Relaxed structures from a DFT study of these cases:
- a single Ru adatom on Mo(110)
- a 2-atom Ru cluster on Mo(110)
- a 3-atom Ru cluster on Mo(110)
- a 4-atom Ru cluster on Mo(110)
- a 5-atom Ru cluster on Mo(110)
- a 6-atom Ru cluster on Mo(110)

They can include metastable forms and reference structures, such as a clean host or a free molecule. Learned potentials proposed many of the starting structures, and made any amorphous part.

A slab (Mo96Ru3), relaxed in PBEsol with the first 48 atoms held:
99
Lattice="10.8412 -7.6659 0 7.2275 10.2212 0 0 0 25.0901" pbc="T T F"
Mo 7.227 -5.111 1.991
Mo 9.938 -5.111 1.991
Mo 3.614 -2.555 1.991
Mo 6.324 -2.555 1.991
Mo 9.034 -2.555 1.991
Mo 11.745 -2.555 1.991
Mo 0 0 1.991
Mo 2.71 0 1.991
Mo 5.42 0 1.991
Mo 8.13 0 1.991
Mo 10.841 0 1.991
Mo 13.552 0 1.991
Mo 1.807 2.555 1.991
Mo 4.517 2.555 1.991
Mo 7.227 2.555 1.991
Mo 9.937 2.555 1.991
Mo 12.649 2.555 1.991
Mo 15.359 2.555 1.991
Mo 3.614 5.111 1.991
Mo 6.324 5.111 1.991
Mo 9.035 5.111 1.991
Mo 11.745 5.111 1.991
Mo 5.42 7.666 1.991
Mo 8.13 7.666 1.991
Mo 9.034 -6.388 4.205
Mo 5.42 -3.833 4.205
Mo 8.13 -3.833 4.205
Mo 10.841 -3.833 4.205
Mo 1.807 -1.277 4.205
Mo 4.517 -1.277 4.205
Mo 7.227 -1.278 4.205
Mo 9.938 -1.278 4.205
Mo 12.649 -1.277 4.205
Mo 0.903 1.277 4.205
Mo 3.614 1.277 4.205
Mo 6.324 1.277 4.205
Mo 9.034 1.277 4.205
Mo 11.745 1.277 4.205
Mo 14.455 1.277 4.205
Mo 2.71 3.833 4.205
Mo 5.42 3.833 4.205
Mo 8.13 3.833 4.205
Mo 10.841 3.833 4.205
Mo 13.552 3.833 4.205
Mo 4.517 6.388 4.205
Mo 7.227 6.388 4.205
Mo 9.938 6.388 4.205
Mo 6.324 8.944 4.205
Mo 10.837 -7.658 6.431
Mo 7.226 -5.11 6.438
Mo 9.935 -5.097 6.432
Mo 6.324 -2.556 6.448
Mo 11.748 -2.559 6.427
Mo 9.039 -2.527 6.395
Mo 2.714 -0.015 6.432
Mo 5.422 0 6.442
Mo 8.137 0.029 6.396
Mo 10.846 -0.003 6.422
Mo 13.557 -0.01 6.417
Mo 16.259 0.012 6.418
Mo 1.812 2.546 6.432
Mo 4.526 2.544 6.43
Mo 12.641 2.53 6.393
Mo 7.233 2.579 6.395
Mo 9.936 2.555 6.421
Mo 15.348 2.567 6.431
Mo 3.617 5.099 6.418
Mo 6.318 5.121 6.417
Mo 9.029 5.114 6.422
Mo 11.736 5.08 6.394
Mo 10.837 7.638 6.396
Mo 8.126 7.67 6.426
Mo 10.839 -3.837 8.55
Mo 9.939 -1.276 8.527
Mo 12.668 -1.277 8.54
Mo 15.357 -1.277 8.537
Mo 9.041 1.289 8.523
Mo 11.769 1.272 8.523
Mo 17.151 1.303 8.546
Mo 2.726 3.808 8.545
Mo 8.105 3.842 8.525
Mo 10.829 3.821 8.523
Mo 7.209 6.39 8.54
Mo 9.932 6.385 8.526
Mo 9.029 -6.331 8.639
Mo 8.163 -3.766 8.632
Mo 1.809 -1.273 8.55
Mo 4.486 -1.339 8.635
Mo 7.276 -1.2 8.621
Mo 3.633 1.221 8.638
Mo 0.906 1.278 8.557
Mo 6.35 1.331 8.617
Mo 14.472 1.28 8.554
Mo 5.406 3.834 8.554
Mo 13.521 3.789 8.612
Mo 12.595 6.312 8.618
Ru 6.352 -2.606 10.34
Ru 5.428 0.059 10.377
Ru 14.511 4.982 10.38

A slab (Mo96Ru4), relaxed in r2SCAN+rVV10 with the first 48 atoms held:
100
Lattice="10.8887 -7.6995 0 7.2591 10.266 0 0 0 25.2" pbc="T T F"
Mo 7.259 -5.133 2
Mo 9.981 -5.133 2
Mo 3.63 -2.566 2
Mo 6.352 -2.566 2
Mo 9.074 -2.566 2
Mo 11.796 -2.566 2
Mo 0 0 2
Mo 2.722 0 2
Mo 5.444 0 2
Mo 8.166 0 2
Mo 10.889 0 2
Mo 13.611 0 2
Mo 1.815 2.566 2
Mo 4.537 2.566 2
Mo 7.259 2.566 2
Mo 9.981 2.566 2
Mo 12.704 2.566 2
Mo 15.426 2.566 2
Mo 3.63 5.133 2
Mo 6.352 5.133 2
Mo 9.074 5.133 2
Mo 11.796 5.133 2
Mo 5.444 7.7 2
Mo 8.166 7.7 2
Mo 9.074 -6.416 4.223
Mo 5.444 -3.85 4.223
Mo 8.166 -3.85 4.223
Mo 10.889 -3.85 4.223
Mo 1.815 -1.283 4.223
Mo 4.537 -1.283 4.223
Mo 7.259 -1.283 4.223
Mo 9.981 -1.283 4.223
Mo 12.704 -1.283 4.223
Mo 0.907 1.283 4.223
Mo 3.63 1.283 4.223
Mo 6.352 1.283 4.223
Mo 9.074 1.283 4.223
Mo 11.796 1.283 4.223
Mo 14.518 1.283 4.223
Mo 2.722 3.85 4.223
Mo 5.444 3.85 4.223
Mo 8.166 3.85 4.223
Mo 10.889 3.85 4.223
Mo 13.611 3.85 4.223
Mo 4.537 6.416 4.223
Mo 7.259 6.416 4.223
Mo 9.981 6.416 4.223
Mo 6.352 8.983 4.223
Mo 9.978 -5.164 6.427
Mo 9.069 -2.597 6.436
Mo 14.521 -2.537 6.428
Mo 13.613 0.033 6.427
Mo 4.542 2.598 6.437
Mo 12.713 2.597 6.422
Mo 8.156 7.669 6.422
Mo 7.256 10.232 6.426
Mo 7.255 -5.129 6.459
Mo 12.702 -5.131 6.476
Mo 3.614 -2.556 6.458
Mo 6.343 -2.56 6.462
Mo 11.798 -2.569 6.476
Mo 2.723 0.004 6.463
Mo 5.445 0.013 6.464
Mo 8.167 -0.014 6.464
Mo 10.887 -0.003 6.464
Mo 7.268 2.56 6.463
Mo 9.996 2.557 6.458
Mo 15.427 2.569 6.455
Mo 6.355 5.129 6.46
Mo 9.078 5.118 6.453
Mo 11.792 5.148 6.453
Mo 5.442 7.696 6.454
Mo 5.428 -3.83 8.594
Mo 8.169 -3.849 8.573
Mo 7.252 -1.274 8.608
Mo 15.417 -1.274 8.57
Mo 6.362 1.275 8.607
Mo 14.512 1.302 8.572
Mo 5.44 3.849 8.574
Mo 8.184 3.831 8.592
Mo 10.889 3.843 8.595
Mo 16.339 3.839 8.57
Mo 13.587 3.853 8.572
Mo 7.282 6.415 8.572
Mo 9.981 6.424 8.594
Mo 6.356 8.964 8.572
Mo 11.754 -6.468 8.675
Mo 10.853 -3.919 8.681
Mo 13.643 -3.78 8.683
Mo 9.955 -1.338 8.679
Mo 4.535 -1.232 8.679
Mo 12.744 -1.228 8.674
Mo 9.083 1.232 8.679
Mo 3.66 1.339 8.677
Mo 11.818 1.313 8.654
Mo 9.051 8.957 8.655
Ru 11.751 -2.518 10.414
Ru 2.829 -0.177 10.44
Ru 10.803 0.156 10.44
Ru 1.877 2.485 10.416

A slab (Mo96Ru4, net moment 2.3 μB), relaxed in r2SCAN+rVV10 with the first 48 atoms held:
100
Lattice="10.8887 -7.6995 0 7.2591 10.266 0 0 0 25.2" pbc="T T F"
Mo 7.259 -5.133 2
Mo 9.981 -5.133 2
Mo 3.63 -2.566 2
Mo 6.352 -2.566 2
Mo 9.074 -2.566 2
Mo 11.796 -2.566 2
Mo 0 0 2
Mo 2.722 0 2
Mo 5.444 0 2
Mo 8.166 0 2
Mo 10.889 0 2
Mo 13.611 0 2
Mo 1.815 2.566 2
Mo 4.537 2.566 2
Mo 7.259 2.566 2
Mo 9.981 2.566 2
Mo 12.704 2.566 2
Mo 15.426 2.566 2
Mo 3.63 5.133 2
Mo 6.352 5.133 2
Mo 9.074 5.133 2
Mo 11.796 5.133 2
Mo 5.444 7.7 2
Mo 8.166 7.7 2
Mo 9.074 -6.416 4.223
Mo 5.444 -3.85 4.223
Mo 8.166 -3.85 4.223
Mo 10.889 -3.85 4.223
Mo 1.815 -1.283 4.223
Mo 4.537 -1.283 4.223
Mo 7.259 -1.283 4.223
Mo 9.981 -1.283 4.223
Mo 12.704 -1.283 4.223
Mo 0.907 1.283 4.223
Mo 3.63 1.283 4.223
Mo 6.352 1.283 4.223
Mo 9.074 1.283 4.223
Mo 11.796 1.283 4.223
Mo 14.518 1.283 4.223
Mo 2.722 3.85 4.223
Mo 5.444 3.85 4.223
Mo 8.166 3.85 4.223
Mo 10.889 3.85 4.223
Mo 13.611 3.85 4.223
Mo 4.537 6.416 4.223
Mo 7.259 6.416 4.223
Mo 9.981 6.416 4.223
Mo 6.352 8.983 4.223
Mo 9.094 -2.552 6.426
Mo 11.806 -2.573 6.449
Mo 6.369 -2.545 6.423
Mo 8.175 0.019 6.432
Mo 13.62 -0.007 6.449
Mo 12.696 2.543 6.426
Mo 9.966 2.552 6.432
Mo 3.632 5.131 6.447
Mo 11.782 5.109 6.424
Mo 10.876 -7.691 6.479
Mo 7.254 -5.129 6.479
Mo 9.97 -5.127 6.461
Mo 3.635 -2.571 6.457
Mo 2.728 -0.01 6.463
Mo 5.443 0.008 6.453
Mo 10.9 -0.008 6.452
Mo 1.809 2.559 6.457
Mo 4.533 2.56 6.453
Mo 7.244 2.577 6.451
Mo 15.416 2.575 6.462
Mo 6.356 5.139 6.453
Mo 9.066 5.132 6.453
Mo 5.449 7.708 6.457
Mo 8.178 7.697 6.463
Mo 9.063 1.29 8.547
Mo 11.778 -6.42 8.586
Mo 10.891 -3.857 8.603
Mo 1.84 -1.303 8.603
Mo 10.025 -1.292 8.577
Mo 12.726 -1.3 8.596
Mo 7.33 -1.178 8.553
Mo 11.819 1.248 8.578
Mo 3.621 1.275 8.593
Mo 6.331 1.3 8.608
Mo 14.526 1.284 8.603
Mo 17.238 1.302 8.586
Mo 10.811 3.748 8.553
Mo 2.726 3.84 8.578
Mo 5.431 3.858 8.586
Mo 8.141 3.861 8.607
Mo 4.547 6.417 8.578
Mo 7.263 6.425 8.592
Mo 8.977 -6.348 8.709
Mo 5.431 -3.84 8.659
Mo 8.246 -3.785 8.677
Mo 4.547 -1.313 8.7
Mo 13.579 3.754 8.678
Mo 10.012 6.411 8.696
Ru 6.321 -2.318 10.418
Ru 11.561 5.074 10.418
Ru 6.969 -4.923 10.471
Ru 5.215 -3.687 11.994

A slab (Mo96Ru4, net moment 2 μB), relaxed in r2SCAN+rVV10 with the first 48 atoms held:
100
Lattice="10.8887 -7.6995 0 7.2591 10.266 0 0 0 25.2" pbc="T T F"
Mo 7.259 -5.133 2
Mo 9.981 -5.133 2
Mo 3.63 -2.566 2
Mo 6.352 -2.566 2
Mo 9.074 -2.566 2
Mo 11.796 -2.566 2
Mo 0 0 2
Mo 2.722 0 2
Mo 5.444 0 2
Mo 8.166 0 2
Mo 10.889 0 2
Mo 13.611 0 2
Mo 1.815 2.566 2
Mo 4.537 2.566 2
Mo 7.259 2.566 2
Mo 9.981 2.566 2
Mo 12.704 2.566 2
Mo 15.426 2.566 2
Mo 3.63 5.133 2
Mo 6.352 5.133 2
Mo 9.074 5.133 2
Mo 11.796 5.133 2
Mo 5.444 7.7 2
Mo 8.166 7.7 2
Mo 9.074 -6.416 4.223
Mo 5.444 -3.85 4.223
Mo 8.166 -3.85 4.223
Mo 10.889 -3.85 4.223
Mo 1.815 -1.283 4.223
Mo 4.537 -1.283 4.223
Mo 7.259 -1.283 4.223
Mo 9.981 -1.283 4.223
Mo 12.704 -1.283 4.223
Mo 0.907 1.283 4.223
Mo 3.63 1.283 4.223
Mo 6.352 1.283 4.223
Mo 9.074 1.283 4.223
Mo 11.796 1.283 4.223
Mo 14.518 1.283 4.223
Mo 2.722 3.85 4.223
Mo 5.444 3.85 4.223
Mo 8.166 3.85 4.223
Mo 10.889 3.85 4.223
Mo 13.611 3.85 4.223
Mo 4.537 6.416 4.223
Mo 7.259 6.416 4.223
Mo 9.981 6.416 4.223
Mo 6.352 8.983 4.223
Mo 3.627 -2.564 6.437
Mo 9.09 -2.554 6.425
Mo 6.361 -2.547 6.434
Mo 8.178 0.021 6.424
Mo 10.905 -0.012 6.448
Mo 9.965 2.548 6.424
Mo 12.697 2.547 6.425
Mo 3.636 5.128 6.447
Mo 11.781 5.117 6.434
Mo 10.878 -7.692 6.464
Mo 7.246 -5.124 6.482
Mo 9.965 -5.124 6.466
Mo 11.805 -2.574 6.451
Mo 2.724 -0.004 6.462
Mo 5.451 0.009 6.46
Mo 13.621 -0.006 6.451
Mo 1.811 2.559 6.455
Mo 4.535 2.56 6.455
Mo 7.248 2.574 6.455
Mo 15.412 2.579 6.466
Mo 6.357 5.137 6.455
Mo 9.067 5.124 6.46
Mo 5.45 7.706 6.455
Mo 8.171 7.699 6.462
Mo 9.078 1.281 8.538
Mo 11.773 -6.414 8.586
Mo 10.9 -3.852 8.598
Mo 1.814 -1.282 8.61
Mo 10.03 -1.291 8.578
Mo 12.729 -1.302 8.596
Mo 7.352 -1.205 8.552
Mo 11.82 1.24 8.578
Mo 3.613 1.29 8.604
Mo 6.337 1.283 8.611
Mo 14.524 1.273 8.598
Mo 17.231 1.305 8.586
Mo 10.846 3.736 8.552
Mo 2.731 3.842 8.581
Mo 5.442 3.851 8.583
Mo 8.162 3.863 8.611
Mo 4.546 6.411 8.581
Mo 7.247 6.43 8.604
Mo 9.002 -6.366 8.678
Mo 5.408 -3.824 8.68
Mo 8.224 -3.784 8.69
Mo 4.499 -1.293 8.701
Mo 13.568 3.773 8.69
Mo 9.977 6.455 8.701
Ru 6.984 -4.939 10.43
Ru 6.128 -2.145 10.415
Ru 11.323 5.203 10.415
Ru 5.358 -3.789 11.959

A slab (Mo96Ru4), relaxed in RPBE with the first 48 atoms held:
100
Lattice="10.9981 -7.7769 0 7.3321 10.3691 0 0 0 25.4533" pbc="T T F"
Mo 7.332 -5.185 2.02
Mo 10.081 -5.185 2.02
Mo 3.667 -2.592 2.02
Mo 6.416 -2.592 2.02
Mo 9.165 -2.592 2.02
Mo 11.915 -2.592 2.02
Mo 0 0 2.02
Mo 2.749 0 2.02
Mo 5.499 0 2.02
Mo 8.248 0 2.02
Mo 10.998 0 2.02
Mo 13.748 0 2.02
Mo 1.833 2.592 2.02
Mo 4.583 2.592 2.02
Mo 7.332 2.592 2.02
Mo 10.081 2.592 2.02
Mo 12.832 2.592 2.02
Mo 15.581 2.592 2.02
Mo 3.667 5.185 2.02
Mo 6.416 5.185 2.02
Mo 9.165 5.185 2.02
Mo 11.915 5.185 2.02
Mo 5.499 7.777 2.02
Mo 8.248 7.777 2.02
Mo 9.165 -6.481 4.265
Mo 5.499 -3.889 4.265
Mo 8.248 -3.889 4.265
Mo 10.998 -3.889 4.265
Mo 1.833 -1.296 4.265
Mo 4.583 -1.296 4.265
Mo 7.332 -1.296 4.265
Mo 10.081 -1.296 4.265
Mo 12.832 -1.296 4.265
Mo 0.916 1.296 4.265
Mo 3.667 1.296 4.265
Mo 6.416 1.296 4.265
Mo 9.165 1.296 4.265
Mo 11.915 1.296 4.265
Mo 14.664 1.296 4.265
Mo 2.749 3.889 4.265
Mo 5.499 3.889 4.265
Mo 8.248 3.889 4.265
Mo 10.998 3.889 4.265
Mo 13.748 3.889 4.265
Mo 4.583 6.48 4.265
Mo 7.332 6.48 4.265
Mo 10.081 6.48 4.265
Mo 6.416 9.073 4.265
Mo 7.329 -5.18 6.523
Mo 10.082 -5.219 6.491
Mo 12.83 -5.183 6.547
Mo 3.649 -2.579 6.524
Mo 6.405 -2.585 6.527
Mo 9.162 -2.628 6.5
Mo 11.916 -2.595 6.547
Mo 14.663 -2.558 6.491
Mo 2.75 0.005 6.533
Mo 5.497 0.016 6.529
Mo 8.251 -0.017 6.529
Mo 10.997 -0.004 6.533
Mo 13.748 0.037 6.489
Mo 4.585 2.628 6.5
Mo 7.343 2.585 6.528
Mo 10.098 2.58 6.524
Mo 12.842 2.625 6.483
Mo 15.584 2.595 6.516
Mo 6.418 5.18 6.523
Mo 9.169 5.168 6.518
Mo 11.91 5.202 6.517
Mo 8.237 7.745 6.482
Mo 5.495 7.773 6.517
Mo 7.331 10.332 6.489
Mo 8.255 -3.887 8.647
Mo 15.568 -1.286 8.643
Mo 14.655 1.314 8.644
Mo 5.491 3.887 8.646
Mo 13.723 3.887 8.645
Mo 16.507 3.878 8.643
Mo 7.356 6.484 8.645
Mo 6.424 9.056 8.645
Mo 5.481 -3.869 8.668
Mo 7.325 -1.288 8.682
Mo 6.424 1.289 8.681
Mo 11.936 1.328 8.746
Mo 8.267 3.87 8.667
Mo 11 3.881 8.671
Mo 10.079 6.49 8.67
Mo 9.143 9.045 8.745
Mo 10.965 -3.961 8.772
Mo 13.778 -3.815 8.774
Mo 10.057 -1.356 8.769
Mo 4.578 -1.243 8.76
Mo 12.869 -1.236 8.766
Mo 0.878 1.239 8.765
Mo 9.175 1.242 8.76
Mo 3.693 1.356 8.769
Ru 11.867 -2.539 10.53
Ru 1.894 2.511 10.531
Ru 2.87 -0.19 10.555
Ru 10.895 0.172 10.553

A slab (Mo96Ru4), relaxed in PBEsol with the first 48 atoms held:
100
Lattice="10.8412 -7.6659 0 7.2275 10.2212 0 0 0 25.0901" pbc="T T F"
Mo 7.227 -5.111 1.991
Mo 9.938 -5.111 1.991
Mo 3.614 -2.555 1.991
Mo 6.324 -2.555 1.991
Mo 9.034 -2.555 1.991
Mo 11.745 -2.555 1.991
Mo 0 0 1.991
Mo 2.71 0 1.991
Mo 5.42 0 1.991
Mo 8.13 0 1.991
Mo 10.841 0 1.991
Mo 13.552 0 1.991
Mo 1.807 2.555 1.991
Mo 4.517 2.555 1.991
Mo 7.227 2.555 1.991
Mo 9.937 2.555 1.991
Mo 12.649 2.555 1.991
Mo 15.359 2.555 1.991
Mo 3.614 5.111 1.991
Mo 6.324 5.111 1.991
Mo 9.035 5.111 1.991
Mo 11.745 5.111 1.991
Mo 5.42 7.666 1.991
Mo 8.13 7.666 1.991
Mo 9.034 -6.388 4.205
Mo 5.42 -3.833 4.205
Mo 8.13 -3.833 4.205
Mo 10.841 -3.833 4.205
Mo 1.807 -1.277 4.205
Mo 4.517 -1.277 4.205
Mo 7.227 -1.278 4.205
Mo 9.938 -1.278 4.205
Mo 12.649 -1.277 4.205
Mo 0.903 1.277 4.205
Mo 3.614 1.277 4.205
Mo 6.324 1.277 4.205
Mo 9.034 1.277 4.205
Mo 11.745 1.277 4.205
Mo 14.455 1.277 4.205
Mo 2.71 3.833 4.205
Mo 5.42 3.833 4.205
Mo 8.13 3.833 4.205
Mo 10.841 3.833 4.205
Mo 13.552 3.833 4.205
Mo 4.517 6.388 4.205
Mo 7.227 6.388 4.205
Mo 9.938 6.388 4.205
Mo 6.324 8.944 4.205
Mo 7.224 -5.106 6.426
Mo 9.938 -5.141 6.397
Mo 12.647 -5.108 6.448
Mo 9.031 -2.587 6.405
Mo 11.746 -2.558 6.448
Mo 3.6 -2.544 6.425
Mo 6.315 -2.548 6.431
Mo 14.455 -2.525 6.398
Mo 2.712 0.003 6.434
Mo 5.42 0.014 6.432
Mo 8.132 -0.015 6.432
Mo 10.84 -0.002 6.435
Mo 13.553 0.032 6.395
Mo 7.236 2.548 6.431
Mo 9.951 2.544 6.425
Mo 4.52 2.587 6.405
Mo 12.657 2.584 6.39
Mo 15.361 2.559 6.42
Mo 6.327 5.106 6.427
Mo 9.038 5.095 6.421
Mo 11.74 5.126 6.421
Mo 8.122 7.637 6.39
Mo 5.418 7.662 6.42
Mo 7.225 10.189 6.395
Mo 5.405 -3.815 8.546
Mo 8.131 -3.833 8.529
Mo 15.353 -1.266 8.526
Mo 14.452 1.298 8.527
Mo 5.42 3.833 8.529
Mo 8.147 3.816 8.546
Mo 13.53 3.836 8.526
Mo 16.266 3.821 8.526
Mo 7.248 6.387 8.526
Mo 9.937 6.392 8.55
Mo 6.326 8.924 8.527
Mo 10.809 -3.923 8.639
Mo 13.582 -3.743 8.641
Mo 7.217 -1.27 8.563
Mo 9.911 -1.348 8.632
Mo 4.509 -1.224 8.634
Mo 12.686 -1.2 8.633
Mo 0.865 1.202 8.632
Mo 9.046 1.223 8.634
Mo 3.643 1.348 8.631
Mo 6.336 1.27 8.563
Mo 11.769 1.323 8.61
Mo 10.841 3.83 8.55
Mo 9.009 8.901 8.61
Ru 11.691 -2.5 10.36
Ru 2.813 -0.16 10.381
Ru 10.754 0.147 10.381
Ru 1.87 2.481 10.361

A slab (Mo96Ru4, net moment 0.7 μB), relaxed in RPBE with the first 48 atoms held:
100
Lattice="10.9981 -7.7769 0 7.3321 10.3691 0 0 0 25.4533" pbc="T T F"
Mo 7.332 -5.185 2.02
Mo 10.081 -5.185 2.02
Mo 3.667 -2.592 2.02
Mo 6.416 -2.592 2.02
Mo 9.165 -2.592 2.02
Mo 11.915 -2.592 2.02
Mo 0 0 2.02
Mo 2.749 0 2.02
Mo 5.499 0 2.02
Mo 8.248 0 2.02
Mo 10.998 0 2.02
Mo 13.748 0 2.02
Mo 1.833 2.592 2.02
Mo 4.583 2.592 2.02
Mo 7.332 2.592 2.02
Mo 10.081 2.592 2.02
Mo 12.832 2.592 2.02
Mo 15.581 2.592 2.02
Mo 3.667 5.185 2.02
Mo 6.416 5.185 2.02
Mo 9.165 5.185 2.02
Mo 11.915 5.185 2.02
Mo 5.499 7.777 2.02
Mo 8.248 7.777 2.02
Mo 9.165 -6.481 4.265
Mo 5.499 -3.889 4.265
Mo 8.248 -3.889 4.265
Mo 10.998 -3.889 4.265
Mo 1.833 -1.296 4.265
Mo 4.583 -1.296 4.265
Mo 7.332 -1.296 4.265
Mo 10.081 -1.296 4.265
Mo 12.832 -1.296 4.265
Mo 0.916 1.296 4.265
Mo 3.667 1.296 4.265
Mo 6.416 1.296 4.265
Mo 9.165 1.296 4.265
Mo 11.915 1.296 4.265
Mo 14.664 1.296 4.265
Mo 2.749 3.889 4.265
Mo 5.499 3.889 4.265
Mo 8.248 3.889 4.265
Mo 10.998 3.889 4.265
Mo 13.748 3.889 4.265
Mo 4.583 6.48 4.265
Mo 7.332 6.48 4.265
Mo 10.081 6.48 4.265
Mo 6.416 9.073 4.265
Mo 10.984 -7.767 6.543
Mo 7.323 -5.178 6.548
Mo 10.068 -5.176 6.527
Mo 3.675 -2.598 6.521
Mo 6.435 -2.567 6.486
Mo 9.186 -2.574 6.487
Mo 11.925 -2.599 6.514
Mo 2.756 -0.012 6.528
Mo 5.499 0.009 6.518
Mo 8.258 0.018 6.499
Mo 11.01 -0.008 6.515
Mo 13.758 -0.008 6.514
Mo 1.826 2.583 6.522
Mo 4.578 2.585 6.518
Mo 7.319 2.602 6.517
Mo 10.067 2.578 6.499
Mo 12.82 2.566 6.488
Mo 15.568 2.602 6.527
Mo 3.669 5.182 6.512
Mo 6.42 5.191 6.518
Mo 9.156 5.182 6.517
Mo 11.898 5.157 6.486
Mo 5.505 7.786 6.522
Mo 8.262 7.775 6.528
Mo 7.394 -1.197 8.645
Mo 9.159 1.3 8.623
Mo 10.925 3.797 8.646
Mo 11.895 -6.484 8.661
Mo 11.005 -3.893 8.681
Mo 1.859 -1.315 8.678
Mo 10.126 -1.303 8.652
Mo 12.855 -1.313 8.676
Mo 3.661 1.288 8.67
Mo 6.395 1.314 8.683
Mo 11.936 1.257 8.653
Mo 14.671 1.292 8.68
Mo 17.41 1.316 8.661
Mo 2.752 3.88 8.656
Mo 5.486 3.897 8.663
Mo 8.224 3.902 8.683
Mo 4.592 6.481 8.656
Mo 7.338 6.488 8.67
Mo 9.062 -6.408 8.784
Mo 5.487 -3.88 8.757
Mo 8.335 -3.807 8.764
Mo 4.595 -1.319 8.781
Mo 13.701 3.78 8.765
Mo 10.107 6.475 8.781
Ru 7.07 -4.998 10.548
Ru 6.345 -2.36 10.543
Ru 11.676 5.169 10.544
Ru 5.41 -3.826 12.176

A slab (Mo96Ru4), relaxed in PBEsol with the first 48 atoms held:
100
Lattice="10.8412 -7.6659 0 7.2275 10.2212 0 0 0 25.0901" pbc="T T F"
Mo 7.227 -5.111 1.991
Mo 9.938 -5.111 1.991
Mo 3.614 -2.555 1.991
Mo 6.324 -2.555 1.991
Mo 9.034 -2.555 1.991
Mo 11.745 -2.555 1.991
Mo 0 0 1.991
Mo 2.71 0 1.991
Mo 5.42 0 1.991
Mo 8.13 0 1.991
Mo 10.841 0 1.991
Mo 13.552 0 1.991
Mo 1.807 2.555 1.991
Mo 4.517 2.555 1.991
Mo 7.227 2.555 1.991
Mo 9.937 2.555 1.991
Mo 12.649 2.555 1.991
Mo 15.359 2.555 1.991
Mo 3.614 5.111 1.991
Mo 6.324 5.111 1.991
Mo 9.035 5.111 1.991
Mo 11.745 5.111 1.991
Mo 5.42 7.666 1.991
Mo 8.13 7.666 1.991
Mo 9.034 -6.388 4.205
Mo 5.42 -3.833 4.205
Mo 8.13 -3.833 4.205
Mo 10.841 -3.833 4.205
Mo 1.807 -1.277 4.205
Mo 4.517 -1.277 4.205
Mo 7.227 -1.278 4.205
Mo 9.938 -1.278 4.205
Mo 12.649 -1.277 4.205
Mo 0.903 1.277 4.205
Mo 3.614 1.277 4.205
Mo 6.324 1.277 4.205
Mo 9.034 1.277 4.205
Mo 11.745 1.277 4.205
Mo 14.455 1.277 4.205
Mo 2.71 3.833 4.205
Mo 5.42 3.833 4.205
Mo 8.13 3.833 4.205
Mo 10.841 3.833 4.205
Mo 13.552 3.833 4.205
Mo 4.517 6.388 4.205
Mo 7.227 6.388 4.205
Mo 9.938 6.388 4.205
Mo 6.324 8.944 4.205
Mo 10.828 -7.657 6.443
Mo 9.925 -5.104 6.431
Mo 3.62 -2.56 6.426
Mo 11.755 -2.563 6.417
Mo 6.342 -2.532 6.391
Mo 9.055 -2.538 6.392
Mo 2.714 -0.011 6.43
Mo 5.418 0.009 6.421
Mo 8.138 0.016 6.405
Mo 10.853 -0.009 6.418
Mo 13.563 -0.007 6.418
Mo 1.801 2.546 6.424
Mo 4.513 2.549 6.42
Mo 9.925 2.543 6.405
Mo 12.639 2.53 6.392
Mo 7.214 2.565 6.422
Mo 15.348 2.565 6.431
Mo 3.617 5.108 6.415
Mo 6.328 5.117 6.42
Mo 9.024 5.11 6.421
Mo 11.729 5.086 6.391
Mo 5.428 7.675 6.424
Mo 8.143 7.666 6.43
Mo 7.219 -5.105 6.453
Mo 11.723 -6.391 8.539
Mo 9.987 -1.283 8.533
Mo 7.29 -1.171 8.52
Mo 11.766 1.234 8.533
Mo 3.611 1.269 8.548
Mo 9.029 1.281 8.504
Mo 17.161 1.299 8.538
Mo 10.761 3.739 8.52
Mo 2.712 3.825 8.533
Mo 5.409 3.841 8.541
Mo 4.526 6.389 8.533
Mo 7.234 6.393 8.548
Mo 5.413 -3.828 8.615
Mo 10.857 -3.839 8.559
Mo 8.225 -3.736 8.632
Mo 1.83 -1.294 8.556
Mo 12.671 -1.293 8.555
Mo 6.3 1.299 8.563
Mo 14.466 1.265 8.559
Mo 13.492 3.712 8.632
Mo 8.102 3.849 8.562
Mo 8.93 -6.314 8.659
Mo 4.531 -1.292 8.655
Mo 9.957 6.38 8.654
Ru 6.966 -4.925 10.371
Ru 6.264 -2.334 10.378
Ru 11.519 5.091 10.378
Ru 5.336 -3.773 11.965
